Relaxed structures from a DFT study of one Xe atom in amorphous SiO2

They can include metastable forms, forms that only their symmetry keeps from distorting, and reference structures, such as a clean host or a free molecule. Many lattices were held, and may come from another functional. Learned potentials proposed many of the starting structures, and made any amorphous part.

A cell of the film with one added Xe (72 O, 36 Si and 1 Xe atoms), relaxed in r2SCAN+rVV10:
109
Lattice="11.3752 -0.1831 0.0838 -0.1831 11.777 0.3769 0.0838 0.3769 11.9592" pbc="T T T"
O 2.452 0.161 0.311
Si 6.581 1.878 0.273
Si 2.944 10.473 0.519
Si 1.825 1.602 0.713
O 10.872 10.862 0.667
O 5.271 1.707 1.206
O 7.785 2.36 1.214
Si 3.94 5.643 1.314
O 0.392 1.67 1.451
O 4.566 4.199 1.65
O 2.811 2.29 1.786
Si 9.664 5.673 1.768
O 4.997 6.701 1.898
O 3.465 9.941 1.935
O 2.477 5.841 1.953
O 9.117 9.661 1.993
Si 4.335 2.675 2.11
O 11.226 5.476 2.139
Si 10.584 10.307 2.171
O 8.795 4.451 2.369
O 9.127 7.036 2.396
O 6.853 8.421 2.434
Si 8.334 2.926 2.611
O 0.273 9.365 2.56
Si 8.436 8.426 2.747
Si 10.989 1.263 2.926
Si 1.197 5.845 2.93
O 9.567 1.975 2.965
Si 5.681 7.509 3.086
O 10.604 11.432 3.347
Si 3.723 9.762 3.498
O 4.659 2.548 3.694
O 7.248 2.819 3.809
O 1.152 7.227 3.775
O 4.576 8.428 3.804
O 1.351 4.594 3.956
Si 0.919 8.818 3.951
O 4.586 11.018 4.036
O 0.426 2.091 4.089
O 6.321 6.546 4.218
O 2.306 9.601 4.248
O 8.728 8.663 4.306
Si 5.942 2.389 4.681
Si 0.427 3.561 4.785
O 10.308 4.023 4.954
O 7.07 10.522 5.053
O -0.034 9.134 5.195
O 5.976 0.882 5.255
Si 5.585 11.103 5.311
O 8.629 6.066 5.357
Si 7.12 6.631 5.625
Si 8.012 9.332 5.576
O 5.855 3.282 6.029
Si 9.451 4.85 6.045
O 7.139 8.131 6.234
O 0.959 3.379 6.295
O 4.973 10.159 6.473
O 9.175 9.822 6.569
O 8.349 3.867 6.705
O 6.426 5.703 6.742
Si 10.724 9.358 6.705
Si 6.78 4.146 7.033
O 10.455 5.448 7.157
O 2.692 11.076 7.16
O 0.094 10.798 7.275
O 2.978 8.459 7.384
Si 3.746 9.899 7.473
Si 0.613 2.591 7.644
O 1.467 1.238 7.711
O 10.831 8.066 7.655
O 10.413 1.944 7.872
O 1.349 6.466 8.036
Si 1.371 11.421 8.025
Si 11.114 6.553 8.129
O 6.582 3.897 8.604
Si 2.528 7.438 8.579
O 0.937 3.53 8.925
O 4.278 9.982 8.978
Xe 4.287 1.756 9.117
O 3.859 6.697 9.13
Si 9.937 1.284 9.275
O 8.357 0.959 9.361
O 1.583 10.772 9.492
O 10.411 6.465 9.579
O 1.826 8.194 9.84
O 10.555 11.679 9.954
Si 6.943 4.505 10.061
O 6.472 10.687 10.121
O 8.548 4.733 10.207
O 6.15 5.907 10.26
Si 4.817 6.809 10.443
Si 5.074 9.927 10.359
O 10.448 2.228 10.496
Si 0.394 3.368 10.451
Si 1.24 9.537 10.482
Si 9.888 5.486 10.745
O 5.248 8.355 10.736
O 11.006 9.308 10.844
Si 7.508 11.691 10.816
O 6.438 3.408 11.128
O 11.172 4.557 11.114
Si 10.276 10.71 11.232
O 1.645 2.832 11.32
O 8.672 10.715 11.394
O 4.297 10.79 11.484
O 7.004 0.814 11.588
O 3.943 6.246 11.682
O 1.949 9.795 11.906
O 9.532 6.219 12.132

A cell of the film with one added Xe (72 O, 36 Si and 1 Xe atoms), relaxed in r2SCAN+rVV10:
109
Lattice="11.3752 -0.1831 0.0838 -0.1831 11.777 0.3769 0.0838 0.3769 11.9592" pbc="T T T"
O 2.474 0.242 0.275
Si 6.54 1.881 0.267
Si 2.966 10.553 0.525
Si 1.824 1.66 0.715
O 10.901 10.88 0.657
O 5.258 1.671 1.235
O 7.738 2.447 1.167
Si 3.95 5.618 1.347
O 0.397 1.664 1.462
O 4.607 4.182 1.664
Si 9.649 5.638 1.72
O 2.805 2.329 1.807
O 9.169 9.604 1.933
O 3.484 10.041 1.95
O 11.235 5.445 1.965
O 2.482 5.78 1.981
O 4.984 6.681 1.954
Si 4.34 2.664 2.133
Si 10.616 10.277 2.143
O 6.907 8.365 2.34
O 8.825 4.432 2.407
O 9.19 7.003 2.402
O 0.316 9.352 2.539
Si 8.323 2.913 2.588
Si 8.476 8.39 2.706
Si 10.959 1.214 2.907
O 9.53 1.913 2.89
Si 1.136 5.78 2.86
Si 5.738 7.517 3.074
O 10.59 11.387 3.327
Si 3.742 9.776 3.5
O 4.661 2.528 3.717
O 1.042 7.149 3.726
O 7.251 2.779 3.794
O 1.186 4.49 3.841
O 4.691 8.506 3.775
Si 0.919 8.752 3.925
O 0.35 1.995 4.119
O 4.525 11.054 4.105
O 6.404 6.594 4.225
O 2.342 9.461 4.23
O 8.727 8.67 4.266
Si 5.956 2.369 4.689
Si 0.359 3.477 4.78
O 10.241 3.911 5.023
O 7.05 10.508 5.029
O -0.004 9.111 5.183
O 5.989 0.872 5.295
Si 5.575 11.095 5.34
O 8.673 6.033 5.368
Si 8.042 9.354 5.546
Si 7.189 6.646 5.641
Xe 3.474 5.66 5.704
O 5.9 3.297 6.01
Si 9.457 4.82 6.099
O 0.982 3.329 6.263
O 7.231 8.142 6.261
O 9.222 9.894 6.495
O 4.992 10.123 6.498
Si 10.754 9.389 6.679
O 8.359 3.884 6.835
O 6.493 5.727 6.766
Si 6.773 4.155 7.06
O 10.506 5.453 7.147
O 0.149 10.821 7.248
O 2.739 11.12 7.169
O 2.928 8.511 7.467
Si 3.757 9.918 7.505
Si 0.659 2.588 7.648
O 10.799 8.103 7.65
O 1.55 1.259 7.789
O 10.463 1.922 7.862
Si 1.411 11.44 8.034
O 1.295 6.52 8.148
Si 11.063 6.592 8.148
O 6.429 3.874 8.601
Si 2.505 7.468 8.655
O 0.955 3.561 8.91
O 4.303 10.028 9
O 3.846 6.718 9.164
Si 9.967 1.28 9.267
O 8.382 0.971 9.363
O 10.257 6.491 9.547
O 1.602 10.756 9.488
O 10.57 11.666 9.941
O 1.86 8.2 9.953
Si 6.848 4.473 10.05
O 6.495 10.698 10.137
O 8.464 4.662 10.17
O 6.126 5.91 10.277
Si 0.393 3.412 10.432
Si 5.088 9.958 10.382
O 10.487 2.221 10.485
Si 4.806 6.83 10.477
Si 1.26 9.564 10.526
Si 9.78 5.469 10.7
O 5.232 8.382 10.768
Si 7.529 11.709 10.822
O 11.024 9.314 10.869
O 11.107 4.593 11.041
O 6.312 3.369 11.099
Si 10.292 10.719 11.234
O 1.635 2.929 11.348
O 8.691 10.737 11.403
O 4.313 10.86 11.481
O 7.018 0.826 11.593
O 3.948 6.258 11.722
O 1.964 9.87 11.94
O 9.397 6.165 12.102

A cell of the film with one added Xe (72 O, 36 Si and 1 Xe atoms), relaxed in r2SCAN+rVV10:
109
Lattice="11.3752 -0.1831 0.0838 -0.1831 11.777 0.3769 0.0838 0.3769 11.9592" pbc="T T T"
Si 6.563 1.895 0.29
O 2.384 0.128 0.416
Si 2.903 10.47 0.533
O 10.905 10.861 0.632
Si 1.794 1.603 0.732
O 5.252 1.694 1.218
O 7.726 2.493 1.212
Si 3.93 5.647 1.319
O 0.352 1.724 1.447
O 4.572 4.197 1.601
O 2.791 2.314 1.782
Si 9.707 5.679 1.751
O 5.036 6.7 1.822
O 9.164 9.644 1.926
O 3.53 9.9 1.891
Si 4.321 2.687 2.1
O 11.275 5.504 2.106
O 2.525 5.837 2.069
Si 10.619 10.307 2.141
O 8.868 4.463 2.4
O 9.167 7.036 2.385
O 6.896 8.418 2.408
Si 8.323 2.967 2.623
O 0.312 9.384 2.562
Si 8.481 8.431 2.709
Si 10.946 1.268 2.912
O 9.5 1.934 2.947
Si 1.197 5.852 2.973
Si 5.721 7.486 3.027
O 10.604 11.434 3.311
Si 3.784 9.737 3.46
O 4.647 2.592 3.686
O 7.239 2.889 3.826
O 1.138 7.237 3.808
O 4.622 8.394 3.769
O 1.282 4.6 4.002
Si 0.958 8.837 3.955
O 4.66 10.993 3.979
O 0.378 2.082 4.083
O 6.357 6.484 4.128
O 2.368 9.594 4.216
O 8.806 8.72 4.253
Si 5.928 2.429 4.677
Si 0.383 3.534 4.813
O 10.248 3.949 5.009
O 7.135 10.58 5.06
O 5.972 0.908 5.212
O 0.039 9.181 5.215
Si 5.626 11.121 5.276
O 8.632 6.059 5.351
Si 8.062 9.351 5.522
Si 7.116 6.625 5.552
O 5.832 3.298 6.04
Si 9.428 4.845 6.074
O 7.116 8.154 6.075
O 0.96 3.322 6.304
O 4.985 10.187 6.43
O 9.219 9.777 6.556
O 6.386 5.746 6.686
Si 10.778 9.355 6.728
O 8.307 3.926 6.796
Si 6.72 4.198 7.048
O 10.486 5.456 7.123
O 2.711 11.102 7.189
O 0.12 10.809 7.317
O 3.011 8.482 7.37
Si 3.777 9.924 7.454
Si 0.621 2.569 7.674
O 10.917 8.05 7.67
O 1.528 1.251 7.83
O 10.427 1.883 7.857
O 1.419 6.448 7.986
Si 11.183 6.517 8.115
Si 1.399 11.43 8.077
O 6.443 3.986 8.614
Si 2.56 7.448 8.553
O 0.872 3.554 8.939
O 4.342 10.001 8.944
O 3.888 6.725 9.129
Xe 7.985 8.182 9.19
Si 9.93 1.218 9.251
O 8.342 0.929 9.366
O 1.608 10.755 9.534
O 10.535 6.329 9.581
O 1.83 8.179 9.815
O 10.531 11.6 9.906
Si 6.864 4.52 10.088
O 8.48 4.758 10.209
O 6.419 10.733 10.231
O 6.062 5.897 10.413
Si 5.013 9.976 10.388
O 10.45 2.133 10.488
Si 0.362 3.312 10.469
Si 4.745 6.842 10.507
Si 1.245 9.504 10.497
Si 9.872 5.433 10.748
O 5.112 8.407 10.83
O 11.009 9.269 10.853
Si 7.512 11.701 10.87
O 6.378 3.344 11.078
O 11.083 4.443 11.197
Si 10.28 10.678 11.223
O 1.643 2.774 11.298
O 8.678 10.709 11.411
O 4.184 10.91 11.414
O 7.071 0.83 11.668
O 3.808 6.277 11.702
O 1.941 9.748 11.931
O 9.541 6.218 12.117

A cell of the film with one added Xe (72 O, 36 Si and 1 Xe atoms), relaxed in r2SCAN+rVV10:
109
Lattice="11.3752 -0.1831 0.0838 -0.1831 11.777 0.3769 0.0838 0.3769 11.9592" pbc="T T T"
Si 6.477 2.075 0.139
O 2.479 0.248 0.389
Si 2.985 10.57 0.625
Si 1.785 1.668 0.739
O 10.922 10.971 0.702
O 5.19 1.792 1.085
O 7.691 2.501 1.105
Si 3.972 5.627 1.37
O 0.401 1.655 1.553
O 2.78 2.483 1.715
O 4.683 4.258 1.832
Si 9.708 5.518 1.825
O 9.454 9.319 1.835
O 2.452 5.718 1.879
O 11.258 5.111 2.029
O 4.83 6.806 2.025
Si 4.32 2.71 2.105
O 7.156 7.951 2.129
O 3.5 10.087 2.066
Si 10.729 10.259 2.159
Xe 6.975 11.185 2.343
O 8.724 4.414 2.465
Si 8.241 2.881 2.571
O 0.566 9.5 2.594
O 9.496 6.869 2.66
Si 8.652 8.221 2.686
Si 1.174 5.664 2.849
Si 10.898 1.2 2.949
O 9.473 1.906 2.862
Si 5.878 7.474 3.012
O 10.499 11.364 3.338
O 0.991 7.082 3.617
Si 3.875 9.73 3.578
O 4.607 2.41 3.675
O 5.119 8.71 3.701
O 7.171 2.688 3.77
O 1.372 4.468 3.929
Si 1.048 8.672 3.915
O 0.269 2.014 4.162
O 6.403 6.527 4.213
O 8.597 8.784 4.182
O 2.566 9.098 4.276
O 4.428 11.029 4.363
Si 5.875 2.342 4.695
Si 0.424 3.5 4.809
O 10.347 4.034 5.04
O 0.113 9.07 5.163
O 7.062 10.611 5.315
O 5.892 0.907 5.436
O 8.692 6.094 5.428
Si 5.542 11.108 5.548
Si 7.17 6.644 5.638
Si 8.031 9.367 5.569
O 5.813 3.356 5.958
Si 9.463 4.847 6.119
O 7.203 8.143 6.234
O 1.067 3.336 6.279
O 9.294 9.805 6.453
O 8.314 3.865 6.709
O 6.436 5.735 6.743
Si 10.827 9.337 6.65
O 5.033 10.102 6.709
Si 6.739 4.163 7.006
O 0.176 10.792 7.238
O 2.752 11.107 7.221
O 10.425 5.415 7.288
O 2.902 8.504 7.531
Si 0.695 2.585 7.641
O 10.858 8.063 7.634
Si 3.736 9.902 7.629
O 1.57 1.251 7.803
O 10.5 1.909 7.764
Si 1.407 11.432 8.058
O 1.305 6.474 8.178
Si 11.072 6.575 8.211
O 6.494 3.91 8.578
Si 2.458 7.473 8.72
O 0.924 3.553 8.917
O 8.383 0.901 9.104
Si 9.949 1.282 9.151
O 3.813 6.77 9.242
O 4.195 10.024 9.155
O 1.569 10.766 9.521
O 10.327 6.574 9.651
Si 6.876 4.634 9.984
O 1.752 8.204 9.991
O 10.594 11.722 9.952
O 6.202 6.101 10.103
O 8.487 4.782 10.173
O 6.483 10.708 10.157
O 10.334 2.283 10.377
Si 0.304 3.389 10.414
Si 4.843 6.887 10.49
Si 5.074 9.996 10.483
Si 1.228 9.598 10.582
Si 7.497 11.829 10.691
Si 9.807 5.53 10.77
O 5.217 8.426 10.882
O 10.992 9.404 10.959
O 6.243 3.691 11.125
O 11.092 4.583 11.07
O 6.927 1.153 11.216
O 1.504 2.811 11.323
Si 10.278 10.836 11.283
O 8.672 10.985 11.455
O 4.365 10.911 11.614
O 4.104 6.175 11.735
O 2.008 9.891 11.967
O 9.451 6.171 12.216

A cell of the film with one added Xe (72 O, 36 Si and 1 Xe atoms), relaxed in r2SCAN+rVV10:
109
Lattice="11.3752 -0.1831 0.0838 -0.1831 11.777 0.3769 0.0838 0.3769 11.9592" pbc="T T T"
O 2.511 0.204 0.168
Si 6.594 1.835 0.29
Si 2.95 10.49 0.409
Si 1.931 1.61 0.725
O 10.787 10.796 0.702
O 7.863 2.382 1.105
Si 3.879 5.627 1.24
O 5.362 1.695 1.324
O 0.485 1.597 1.418
O 4.466 4.155 1.519
Si 9.622 5.744 1.681
O 4.972 6.638 1.842
O 3.429 9.922 1.823
O 2.882 2.14 1.91
O 2.42 5.823 1.9
Si 4.372 2.679 2.146
O 11.161 5.516 2.132
O 8.925 9.801 2.119
O 9.09 7.153 2.204
Si 10.442 10.353 2.225
O 8.69 4.566 2.285
Si 8.376 2.998 2.499
O 6.755 8.384 2.534
O 0.077 9.368 2.616
O 9.721 2.2 2.796
Si 8.351 8.446 2.76
Si 11.046 1.328 2.882
Si 1.153 5.869 2.902
Si 5.559 7.441 3.083
Si 3.646 9.724 3.389
O 10.524 11.521 3.353
O 4.72 2.7 3.728
O 7.308 2.775 3.697
O 1.144 7.266 3.72
O 4.382 8.329 3.723
Si 0.847 8.838 3.94
O 4.61 10.915 3.889
O 1.301 4.649 3.968
O 0.476 2.131 4.066
O 2.218 9.682 4.138
O 6.107 6.45 4.235
O 8.722 8.514 4.325
Si 6.033 2.346 4.618
Si 0.417 3.583 4.805
O 10.277 3.998 4.969
O 7.042 10.354 5.025
O 5.951 0.796 5.055
O 8.453 5.921 5.215
Si 5.569 11.004 5.187
O -0.032 9.09 5.254
Si 6.975 6.5 5.595
Si 7.974 9.165 5.588
Xe 9.033 0.903 5.827
O 6.087 3.111 6.038
Si 9.435 4.907 6.005
O 7.051 7.992 6.22
O 0.939 3.397 6.329
O 4.896 10.11 6.35
O 9.123 9.586 6.633
O 6.335 5.577 6.746
Si 10.725 9.364 6.747
O 8.456 3.995 6.919
O 10.486 5.735 6.899
Si 6.837 4.072 7.09
O 2.63 11.046 7.059
O 0.006 10.92 7.195
O 2.949 8.443 7.369
Si 3.702 9.89 7.395
O 1.551 1.251 7.734
Si 0.724 2.631 7.725
O 11.019 8.198 7.817
O 1.348 6.422 8.046
Si 1.341 11.433 7.951
O 10.534 2.064 8.105
Si 11.134 6.609 8.083
O 6.524 3.78 8.634
Si 2.532 7.406 8.563
O 4.306 10.048 8.868
O 1.151 3.541 8.996
O 3.885 6.676 9.067
O 10.292 6.363 9.435
O 1.538 10.69 9.371
Si 10.064 1.328 9.466
O 8.467 1.06 9.56
O 1.856 8.146 9.848
O 6.489 10.768 10.04
O 10.58 11.653 10.019
Si 6.899 4.417 10.08
O 8.514 4.612 10.248
Si 5.105 9.956 10.246
O 6.139 5.848 10.259
Si 4.835 6.811 10.386
Si 1.218 9.502 10.417
Si 0.57 3.433 10.518
O 5.293 8.371 10.6
O 10.708 2.186 10.681
Si 9.862 5.434 10.678
O 10.991 9.252 10.823
Si 7.531 11.69 10.847
O 11.216 4.61 11.046
O 6.343 3.317 11.122
Si 10.256 10.638 11.248
O 1.828 3.025 11.449
O 8.645 10.625 11.37
O 4.299 10.792 11.372
O 6.981 0.74 11.649
O 3.912 6.311 11.621
O 1.918 9.844 11.823
O 9.539 6.229 12.035

A cell of the film with one added Xe (72 O, 36 Si and 1 Xe atoms), relaxed in r2SCAN+rVV10:
109
Lattice="11.7281 0.0129 -0.0083 0.0129 11.4017 0.174 -0.0083 0.174 11.5722" pbc="T T T"
Si 3.378 1.864 0.228
Si 2.298 10.382 0.224
O 2.4 0.589 0.271
Si 11.428 8.802 0.251
O 3.663 5.258 0.355
Si 5.257 5.38 0.51
O 0.76 9.972 0.56
O 8.745 6.399 0.84
O 7.864 11.152 0.933
O 11.36 3.197 1.03
O 3.254 9.587 1.255
O 10.779 8.028 1.533
O 5.836 9.487 1.478
O 3.851 2.479 1.664
Si 9.293 7.466 1.931
Si 7.319 9.979 1.902
O 8.295 8.718 2.021
O 5.463 5.67 2.093
Si 4.473 9.888 2.26
O 4.361 0.056 2.355
Xe 2.025 7.064 2.411
Si 0.038 3.606 2.534
Si 4.514 1.556 2.828
O 1.614 3.36 2.761
O 11.41 5.173 2.849
O 6.102 1.782 3.083
O 8.727 1.295 3.366
O 9.378 6.682 3.35
O 7.139 10.657 3.364
O 10.896 2.7 3.51
Si 7.237 0.772 3.701
Si 4.997 5.55 3.653
O 4.441 9.246 3.729
O 3.852 4.423 3.81
Si 2.707 3.295 3.962
Si 10.695 6.009 4.033
O 3.552 1.899 4.085
Si 9.483 2.463 4.201
O 8.42 3.693 4.194
O 6.373 5.289 4.434
O 4.395 6.824 4.427
O 11.425 7.27 4.774
Si 4.175 8.301 5
Si 7.38 4.374 5.244
O 7.035 0.732 5.298
O 1.811 3.399 5.299
O 10.489 4.947 5.251
O 2.666 8.618 5.521
O 9.789 2.054 5.725
O 6.49 3.24 5.971
O 9.57 8.798 6.001
Si 10.903 7.884 6.193
O 5.135 8.53 6.285
O 8.19 5.216 6.376
Si 6.698 1.738 6.511
Si 9.78 5.25 6.694
Si 2.076 3.719 6.846
O 2.218 5.334 6.92
O 0.412 8.66 6.881
O 9.437 11.108 6.945
Si 2.02 8.821 6.99
Si 9.418 1.262 7.079
O 10.342 6.688 7.142
O 5.339 1.233 7.17
Si 8.836 9.647 7.171
O 7.219 9.65 7.243
O 3.435 3.04 7.346
O 7.936 1.719 7.557
Si 5.811 8.958 7.688
O 2.391 10.243 7.67
O 0.881 3.213 7.796
O 10.142 4.178 7.827
O 2.704 7.693 7.965
O 10.534 1.618 8.182
Si 4.37 2.044 8.171
Si 2.217 6.192 8.279
Si 11.156 3.086 8.454
O 4.85 9.962 8.545
O 9.34 9.1 8.617
O 6.129 7.683 8.666
O 3.497 0.858 8.848
O 0.702 6.289 8.832
Si 3.405 10.641 8.885
O 5.306 2.959 9.146
O 3.07 5.395 9.404
O 11.246 3.269 10.046
O 7.888 6.106 9.966
O 8.447 11.19 10.012
Si 6.825 7.341 10.095
Si 8.873 9.62 10.071
O 2.763 10.155 10.294
Si 0.251 6.441 10.368
O 10.422 6.179 10.451
O 7.628 8.692 10.575
O 7.303 2.023 10.697
Si 5.876 2.747 10.656
O 2.675 3.214 10.924
Si 2.621 4.831 10.87
O 0.521 7.939 10.893
Si 8.321 0.836 11.081
Si 9.018 5.724 11.064
O 10.129 9.558 11.062
O 4.832 1.633 11.226
O 1.145 5.388 11.221
O 5.774 6.832 11.222
O 9.721 1.579 11.438
Si 10.351 3.072 11.381
O 9.122 4.146 11.386
O 5.901 4.158 11.49

A cell of the film with one added Xe (72 O, 36 Si and 1 Xe atoms), relaxed in r2SCAN+rVV10:
109
Lattice="11.7281 0.0129 -0.0083 0.0129 11.4017 0.174 -0.0083 0.174 11.5722" pbc="T T T"
O 2.459 0.531 0.236
Si 3.392 1.841 0.198
Si 11.465 8.791 0.175
Si 2.358 10.318 0.215
O 3.638 5.29 0.374
Si 5.243 5.393 0.482
O 0.791 9.967 0.454
O 8.787 6.456 0.805
O 7.823 11.163 0.905
O 11.371 3.3 0.98
O 3.212 9.479 1.322
O 10.863 8.045 1.493
O 5.847 9.438 1.523
O 3.831 2.462 1.637
Si 9.366 7.51 1.892
Si 7.33 9.983 1.898
O 8.364 8.762 1.999
O 5.481 5.639 2.068
O 4.367 0.038 2.272
Si 4.465 9.854 2.275
Si 0.066 3.699 2.487
O 1.595 3.272 2.743
Si 4.499 1.53 2.786
O 11.656 5.302 2.848
O 6.08 1.787 3.022
O 8.699 1.395 3.283
O 9.485 6.708 3.295
O 10.789 2.908 3.428
O 7.176 10.685 3.352
Si 7.238 0.817 3.649
Si 4.913 5.563 3.596
O 3.825 4.384 3.755
O 4.437 9.314 3.784
Si 2.695 3.246 3.936
Xe 0.436 11.006 3.927
Si 10.812 6.075 3.997
O 3.547 1.853 4.058
Si 9.407 2.586 4.132
O 8.305 3.783 4.155
O 4.15 6.853 4.188
O 6.241 5.417 4.5
O 11.512 7.324 4.776
Si 4.105 8.267 4.955
O 7.039 0.818 5.244
Si 7.295 4.468 5.23
O 10.487 5.005 5.186
O 1.814 3.373 5.282
O 2.633 8.626 5.536
O 9.743 2.126 5.639
O 9.607 8.84 5.942
O 6.425 3.314 5.958
Si 10.924 7.919 6.179
O 5.117 8.339 6.225
O 8.169 5.284 6.331
Si 6.676 1.805 6.463
Si 9.764 5.29 6.628
Si 2.075 3.703 6.828
O 2.278 5.313 6.901
O 0.403 8.676 6.933
O 9.354 11.159 6.851
Si 9.384 1.315 6.989
Si 2.012 8.818 7.017
O 5.339 1.239 7.119
O 10.332 6.718 7.101
O 7.197 9.58 7.097
Si 8.813 9.675 7.084
O 3.4 2.984 7.352
O 7.921 1.797 7.502
Si 5.812 8.873 7.59
O 2.382 10.232 7.71
O 0.856 3.248 7.771
O 10.116 4.203 7.754
O 2.706 7.677 7.969
O 10.518 1.641 8.085
Si 4.379 2.015 8.154
Si 2.243 6.165 8.266
Si 11.119 3.111 8.398
O 4.872 9.913 8.427
O 9.305 9.162 8.546
O 6.142 7.646 8.62
O 0.715 6.233 8.793
O 3.558 0.808 8.857
Si 3.46 10.595 8.877
O 5.316 2.949 9.108
O 3.09 5.384 9.408
O 11.182 3.274 9.995
O 7.892 6.124 9.952
Si 8.872 9.639 10.024
O 8.483 11.219 10.01
Si 6.822 7.351 10.065
Si 0.265 6.417 10.327
O 2.911 10.08 10.317
O 10.432 6.177 10.406
O 7.615 8.718 10.521
Si 5.883 2.759 10.622
O 7.32 2.05 10.671
O 0.562 7.916 10.836
O 2.683 3.206 10.916
Si 2.626 4.827 10.874
Si 9.028 5.752 11.042
O 10.141 9.506 10.995
Si 8.325 0.86 11.08
O 4.856 1.64 11.203
O 1.145 5.377 11.206
O 5.766 6.846 11.195
Si 10.337 3.108 11.366
O 5.873 4.177 11.438
O 9.103 4.177 11.384
O 9.716 1.61 11.473

A cell of the film with one added Xe (72 O, 36 Si and 1 Xe atoms), relaxed in r2SCAN+rVV10:
109
Lattice="11.7281 0.0129 -0.0083 0.0129 11.4017 0.174 -0.0083 0.174 11.5722" pbc="T T T"
O 2.576 0.399 0.212
Si 3.432 1.759 0.2
O 3.651 5.218 0.349
Si 11.545 8.724 0.251
Si 2.486 10.179 0.254
Si 5.25 5.362 0.458
O 0.915 9.857 0.544
O 8.775 6.487 0.942
O 7.862 11.222 0.962
O 11.396 3.222 1.17
O 3.327 9.374 1.394
O 5.964 9.421 1.548
O 10.939 7.991 1.574
O 3.772 2.397 1.652
Si 7.419 10.02 1.948
Si 9.424 7.532 1.996
O 5.443 5.588 2.051
O 8.492 8.838 2.069
Si 4.583 9.803 2.316
O 4.444 11.386 2.467
Si 0.083 3.641 2.683
Si 4.537 1.495 2.758
O 6.123 1.809 2.891
O 1.617 3.24 2.941
O 11.649 5.254 2.998
O 9.529 6.758 3.416
O 7.237 10.717 3.397
O 8.681 1.459 3.477
Si 4.899 5.552 3.586
Si 7.201 0.857 3.669
O 10.834 2.864 3.686
O 4.621 9.27 3.829
O 3.881 4.326 3.869
O 3.655 1.785 4.08
Si 2.776 3.158 4.075
O 8.372 3.968 4.099
Si 10.845 6.103 4.121
O 4.089 6.829 4.145
Si 9.364 2.688 4.279
O 6.271 5.57 4.437
O 11.58 7.374 4.835
Si 4.181 8.217 4.956
O 6.745 0.85 5.214
Si 7.319 4.616 5.163
O 10.507 5.09 5.362
O 1.964 3.116 5.463
O 2.714 8.623 5.513
O 6.419 3.438 5.801
O 9.42 2.355 5.862
O 9.824 9.145 5.949
Si 11.009 8.066 6.2
O 5.174 8.213 6.248
Si 6.347 1.929 6.342
O 8.12 5.439 6.312
Si 9.689 5.494 6.726
O 4.873 1.612 6.851
Si 1.825 3.549 6.99
O 2.102 5.149 6.968
O 0.535 8.719 6.975
Si 2.148 8.751 7.017
O 7.311 9.438 7.022
O 9.193 11.345 7.007
O 10.245 6.953 7.107
Si 8.889 9.778 7.117
Si 8.973 1.486 7.158
O 7.426 1.759 7.534
O 0.378 3.206 7.604
Si 5.958 8.726 7.574
O 2.672 10.093 7.737
O 2.751 7.521 7.908
O 2.879 2.831 7.959
O 9.93 4.559 8.006
Si 4.213 2.008 8.264
Si 2.184 6.069 8.284
O 9.861 2.004 8.385
Si 10.8 3.307 8.527
O 5.107 9.772 8.495
O 6.302 7.497 8.592
O 9.392 9.24 8.568
O 0.675 6.215 8.861
O 3.829 0.616 8.981
Si 3.691 10.422 8.961
O 5.271 2.911 9.12
Xe 0.371 11.506 9.231
O 3.053 5.309 9.418
O 11.15 3.393 10.105
O 7.944 6.05 10.083
Si 6.891 7.29 10.092
Si 8.951 9.611 10.074
O 8.553 11.189 10.097
Si 0.289 6.366 10.418
O 3.1 9.887 10.384
O 7.687 8.668 10.514
O 7.372 2.056 10.636
Si 5.918 2.741 10.612
O 10.456 6.19 10.589
O 2.69 3.107 10.922
Si 2.627 4.73 10.882
O 0.651 7.849 10.92
Si 8.372 0.88 11.114
O 10.208 9.421 11.062
Si 9.054 5.746 11.214
O 5.772 6.833 11.188
O 4.934 1.63 11.265
O 1.154 5.281 11.252
O 5.914 4.167 11.413
O 9.755 1.625 11.54
Si 10.371 3.125 11.516
O 9.138 4.188 11.618
